Relaxed structures: InAs0.3125P0.6875/In0.375Al0.625As on InP(001)

Each layer is strained to the substrate's lattice, and an alloy is one quasirandom cell.

A superlattice of the two layers (Al15As33In33P15), relaxed in r2SCAN:
96
Lattice="8.3226 0 0 0 8.3226 0 0 0 35.2988" pbc="T T T"
In -0.001 4.2 0.74
In 4.197 8.265 0.671
In 8.285 8.279 0.684
In 4.163 4.215 0.767
P 2.079 4.177 2.229
P 6.245 4.178 2.228
As 2.086 8.304 2.208
P 6.234 8.305 2.189
In 2.122 2.115 3.733
In 6.204 2.065 3.677
In 2.079 6.204 3.749
In 6.243 6.257 3.692
P 4.181 2.074 5.239
As 8.307 2.072 5.238
As 4.18 6.248 5.278
As 8.304 6.251 5.281
In 0 0.013 6.843
In 4.163 0.049 6.802
In 4.21 4.111 6.768
In 8.272 4.15 6.807
P 2.09 0.009 8.3
P 6.234 0.008 8.3
As 2.089 4.154 8.301
P 6.231 4.153 8.307
In 2.077 2.038 9.826
In 6.244 2.081 9.778
In 6.238 6.241 9.772
In 2.082 6.286 9.819
P 4.177 2.07 11.257
P 8.306 2.078 11.271
P 8.306 6.243 11.284
P 4.177 6.25 11.271
In 4.21 0.007 12.738
In 4.163 4.152 12.718
In 8.269 0.013 12.751
In 8.32 4.147 12.761
P 2.104 4.132 14.211
P 6.218 4.135 14.215
As 2.086 0.025 14.255
P 6.232 0.025 14.274
In 2.105 6.183 15.7
In 6.216 6.221 15.667
In 2.139 2.137 15.799
In 6.185 2.102 15.765
As 8.312 6.139 17.207
As 8.314 2.178 17.296
As 4.17 6.238 17.292
P 4.172 2.088 17.371
Al 4.163 0.013 18.626
Al 4.171 4.151 18.629
Al 8.314 4.197 18.672
In 0.001 8.285 18.7
As 2.095 4.26 19.99
As 6.228 4.259 20.007
As 2.213 8.229 20.111
As 6.111 8.228 20.113
In 2.122 2.119 21.515
In 6.202 2.114 21.522
Al 2.126 6.206 21.509
Al 6.197 6.209 21.516
As 0.002 6.238 22.811
As 0.002 2.075 23.006
As 4.16 6.125 22.95
As 4.16 2.183 23.129
In 0.001 4.205 24.487
Al 4.161 4.194 24.495
In 0.001 8.27 24.487
In 4.161 8.276 24.495
As 2.189 4.177 25.963
As 6.134 4.177 25.963
As 2.08 8.315 26.078
As 6.244 8.315 26.078
Al 2.113 2.117 27.36
Al 6.21 2.117 27.361
Al 2.114 6.214 27.353
Al 6.209 6.214 27.355
As 0.001 6.125 28.618
As 0.001 2.197 28.669
As 4.16 6.243 28.744
As 4.161 2.084 28.791
Al 0.004 4.193 30.114
Al 4.158 4.194 30.129
In 0 8.296 30.092
Al 4.162 8.293 30.137
As 2.077 4.261 31.481
As 6.246 4.264 31.464
As 2.17 8.227 31.567
As 6.153 8.229 31.567
In 2.097 2.105 32.99
In 6.227 2.117 32.976
Al 2.09 6.221 32.986
Al 6.233 6.214 32.975
As 4.167 6.201 34.346
As 8.317 6.223 34.336
As 4.168 2.112 34.549
As 8.317 2.095 34.513
